Relaxed surfaces of TiV3O9 (P21/c)

Miller indices refer to the conventional cell with roughly a = 8.6 Å, b = 10.2 Å, c = 7.7 Å, beta = 90.2°. A slab's termination, or an adsorbate's site, needn't be the most stable one. Unless it was free, the lattice is the bulk crystal's, which may come from another functional.

A (110) slab with H added as an adsorbate (1 H, 72 O, 8 Ti and 24 V atoms, net moment 9 μB), relaxed in r2SCAN+U with the first 30 atoms held:
105
Lattice="7.6248 0 0 0.0007 13.4013 0 0 0 26.2976" pbc="T T F"
O 0.005 6.054 6.05
O 3.791 12.726 6.068
O 5.985 3.909 6.225
O 5.479 10.571 6.187
O 2.187 10.544 6.346
O 5.988 1.051 6.434
O 1.611 3.904 6.382
O 3.833 5.579 6.351
O 5.43 7.719 6.389
O 7.622 12.309 6.351
V 5.445 5.765 6.51
Ti 5.918 12.493 6.532
O 1.646 1.02 6.613
V 1.521 5.818 6.593
O 2.181 7.664 6.571
Ti 2.185 12.517 6.621
V 5.577 2.54 7.148
V 5.86 9.197 7.093
V 1.713 9.17 7.21
O 7.599 9.156 7.235
V 2.096 2.527 7.263
O 3.837 2.553 7.275
O 5.89 5.655 8.319
O 5.54 12.345 8.377
O 1.36 5.693 8.455
O 2.413 12.37 8.503
O 6.116 2.694 8.741
O 5.299 9.375 8.694
O 2.171 9.337 8.835
O 1.655 2.664 8.883
V 5.463 5.847 9.935
O 3.728 5.944 9.873
V 1.993 5.868 10.013
V 5.964 12.586 9.994
O 0.074 12.69 9.966
V 1.81 12.599 10.071
O 5.434 0.666 10.496
O 3.848 2.854 10.483
O 6.009 7.31 10.486
O 7.602 9.544 10.479
Ti 5.455 9.225 10.59
O 2.311 0.644 10.692
V 6.062 2.538 10.66
V 2.266 2.615 10.71
O 1.486 7.288 10.698
Ti 1.646 9.262 10.671
O 0.007 2.277 10.942
O 3.808 8.976 10.945
O 6.002 4.541 10.981
O 5.432 11.275 11.036
O 1.69 4.528 11.078
O 2.105 11.251 11.139
O 2.199 2.587 12.732
O 5.529 2.554 12.666
O 5.933 9.279 12.717
O 1.624 9.25 12.811
O 3.813 4.848 12.865
O 7.602 11.489 12.883
Ti 5.967 4.533 13.106
O 6.117 6.52 13.109
V 5.379 11.205 13.088
V 1.557 11.254 13.141
O 5.358 13.15 13.126
Ti 2.163 4.571 13.182
O 0.008 4.283 13.323
O 1.604 6.493 13.308
O 3.803 10.933 13.307
O 2.218 13.051 13.277
V 1.731 1.184 13.726
V 5.878 1.205 13.734
V 5.619 7.946 13.783
O 7.561 1.14 13.894
O 3.884 7.867 13.932
V 2.149 7.953 13.86
O 5.43 4.448 14.967
O 5.927 11.141 14.959
O 2.279 4.411 15.111
O 1.508 11.088 15.072
O 5.231 1.411 15.344
O 6.234 8.124 15.356
O 2.141 1.377 15.48
O 1.7 8.147 15.479
V 5.855 4.62 16.587
O 7.597 4.585 16.607
O 3.749 11.341 16.587
V 5.492 11.296 16.565
V 1.72 4.584 16.698
V 2.004 11.276 16.663
Ti 5.467 1.26 17.144
Ti 1.971 1.235 17.211
O 5.405 6.134 17.214
V 6.056 7.987 17.206
O 6.001 12.807 17.213
V 2.133 8.028 17.281
O 2.138 6.069 17.395
O 5.949 9.905 17.431
O 1.507 12.768 17.362
O 5.394 3.234 17.468
O 3.745 8.208 17.459
O 7.525 1.599 17.614
O 2.074 3.198 17.619
O 1.61 9.897 17.57
O 3.773 1.037 17.728
O 7.571 7.756 17.759
H 7.533 2.533 17.858

A (110) slab with H added as an adsorbate (1 H, 72 O, 8 Ti and 24 V atoms, net moment 9 μB), relaxed in r2SCAN+U with the first 30 atoms held:
105
Lattice="7.6248 0 0 0.0007 13.4013 0 0 0 26.2976" pbc="T T F"
O 0.005 6.054 6.05
O 3.791 12.726 6.068
O 5.985 3.909 6.225
O 5.479 10.571 6.187
O 2.187 10.544 6.346
O 5.988 1.051 6.434
O 1.611 3.904 6.382
O 3.833 5.579 6.351
O 5.43 7.719 6.389
O 7.622 12.309 6.351
V 5.445 5.765 6.51
Ti 5.918 12.493 6.532
O 1.646 1.02 6.613
V 1.521 5.818 6.593
O 2.181 7.664 6.571
Ti 2.185 12.517 6.621
V 5.577 2.54 7.148
V 5.86 9.197 7.093
V 1.713 9.17 7.21
O 7.599 9.156 7.235
V 2.096 2.527 7.263
O 3.837 2.553 7.275
O 5.89 5.655 8.319
O 5.54 12.345 8.377
O 1.36 5.693 8.455
O 2.413 12.37 8.503
O 6.116 2.694 8.741
O 5.299 9.375 8.694
O 2.171 9.337 8.835
O 1.655 2.664 8.883
O 3.724 5.939 9.877
V 5.462 5.853 9.934
V 1.99 5.861 10.015
V 5.96 12.587 9.997
O 0.072 12.687 9.969
V 1.807 12.596 10.068
O 5.441 0.671 10.499
O 3.84 2.852 10.488
O 6.008 7.316 10.484
O 7.603 9.543 10.479
Ti 5.453 9.23 10.593
O 2.319 0.639 10.68
V 6.068 2.548 10.661
V 2.259 2.603 10.71
O 1.485 7.282 10.697
Ti 1.646 9.257 10.67
O 0.013 2.278 10.94
O 3.807 8.975 10.947
O 6.01 4.552 10.975
O 5.43 11.275 11.039
O 1.69 4.518 11.084
O 2.109 11.249 11.137
O 5.533 2.602 12.647
O 5.931 9.279 12.724
O 2.197 2.543 12.752
O 1.619 9.253 12.809
O 3.805 4.839 12.867
O 7.611 11.489 12.884
Ti 5.968 4.535 13.112
O 6.107 6.525 13.108
V 5.362 11.203 13.104
V 1.568 11.26 13.125
O 5.334 13.113 13.116
Ti 2.154 4.573 13.177
O 0.014 4.289 13.326
O 1.611 6.492 13.304
O 3.78 10.932 13.31
O 2.174 13.108 13.272
V 5.843 1.202 13.68
V 1.689 1.207 13.791
V 5.615 7.949 13.789
O 7.619 1.165 13.893
O 3.878 7.876 13.942
V 2.145 7.957 13.859
O 5.434 4.439 14.974
O 5.921 11.143 14.975
O 2.268 4.414 15.107
O 1.531 11.101 15.058
O 2.247 1.411 15.438
O 5.316 1.367 15.4
O 6.233 8.117 15.362
O 1.685 8.15 15.474
V 5.854 4.612 16.597
O 7.599 4.581 16.623
O 3.748 11.344 16.611
V 5.493 11.288 16.585
V 1.721 4.588 16.696
V 2.005 11.286 16.653
Ti 5.528 1.247 17.143
Ti 2.04 1.241 17.221
O 5.399 6.128 17.223
V 6.057 7.975 17.211
V 2.115 8.036 17.278
O 1.509 12.796 17.322
O 6.012 12.777 17.27
O 2.138 6.073 17.387
O 5.941 9.887 17.44
O 5.403 3.231 17.485
O 3.726 8.214 17.462
O 7.554 1.599 17.595
O 2.093 3.196 17.608
O 1.591 9.912 17.557
O 3.765 1.03 17.738
H 7.56 2.537 17.828
O 7.575 7.75 17.763

A (110) slab (72 O, 8 Ti and 24 V atoms, net moment 8 μB), relaxed in r2SCAN+U with the first 30 atoms held:
104
Lattice="7.6248 0 0 0.0007 13.4013 0 0 0 26.2976" pbc="T T F"
O 0.005 6.054 6.05
O 3.791 12.726 6.068
O 5.985 3.909 6.225
O 5.479 10.571 6.187
O 2.187 10.544 6.346
O 5.988 1.051 6.434
O 1.611 3.904 6.382
O 3.833 5.579 6.351
O 5.43 7.719 6.389
O 7.622 12.309 6.351
V 5.445 5.765 6.51
Ti 5.918 12.493 6.532
O 1.646 1.02 6.613
V 1.521 5.818 6.593
O 2.181 7.664 6.571
Ti 2.185 12.517 6.621
V 5.577 2.54 7.148
V 5.86 9.197 7.093
V 1.713 9.17 7.21
O 7.599 9.156 7.235
V 2.096 2.527 7.263
O 3.837 2.553 7.275
O 5.89 5.655 8.319
O 5.54 12.345 8.377
O 1.36 5.693 8.455
O 2.413 12.37 8.503
O 6.116 2.694 8.741
O 5.299 9.375 8.694
O 2.171 9.337 8.835
O 1.655 2.664 8.883
V 5.459 5.847 9.935
O 3.723 5.933 9.872
V 1.988 5.86 10.018
V 5.964 12.591 9.992
O 0.073 12.692 9.962
V 1.809 12.598 10.069
O 5.433 0.672 10.49
O 3.834 2.85 10.497
O 6.003 7.313 10.485
O 7.605 9.544 10.48
Ti 5.454 9.228 10.591
O 2.313 0.641 10.688
V 6.059 2.543 10.656
V 2.252 2.606 10.712
O 1.491 7.286 10.701
Ti 1.649 9.262 10.674
O 0.002 2.279 10.948
O 3.808 8.98 10.948
O 6 4.542 10.977
O 5.43 11.281 11.031
O 1.687 4.519 11.083
O 2.116 11.257 11.137
O 5.505 2.562 12.66
O 5.933 9.299 12.714
O 2.19 2.537 12.765
O 1.619 9.275 12.82
O 7.618 11.54 12.846
O 3.812 4.839 12.851
Ti 5.971 4.555 13.125
O 6.131 6.53 13.097
V 5.369 11.212 13.085
V 1.56 11.274 13.139
O 5.303 13.177 13.109
Ti 2.165 4.59 13.207
O 0.015 4.271 13.319
O 1.614 6.504 13.314
O 3.787 10.967 13.301
O 2.189 13.144 13.306
V 5.811 1.219 13.727
O 7.547 1.12 13.83
V 1.656 1.226 13.802
V 5.631 7.957 13.778
O 3.896 7.88 13.92
V 2.16 7.97 13.861
O 5.969 11.158 14.913
O 5.449 4.48 14.964
O 2.321 4.444 15.105
O 1.5 11.122 15.054
O 5.212 1.45 15.293
O 6.255 8.129 15.341
O 2.077 1.476 15.417
O 1.734 8.166 15.478
O 3.783 11.273 16.513
V 5.524 11.296 16.532
V 5.908 4.649 16.589
O 0.021 4.664 16.562
V 2.043 11.281 16.646
V 1.76 4.624 16.705
Ti 5.435 1.303 17.175
O 5.44 6.156 17.226
V 6.097 8.003 17.203
O 5.974 12.801 17.186
Ti 1.701 1.328 17.262
V 2.176 8.056 17.287
O 7.623 1.512 17.445
O 2.189 6.103 17.408
O 3.788 8.24 17.45
O 6.004 9.918 17.414
O 1.632 12.77 17.359
O 5.434 3.276 17.454
O 2.141 3.25 17.61
O 1.639 9.914 17.572
O 3.828 1.095 17.724
O 7.613 7.769 17.746
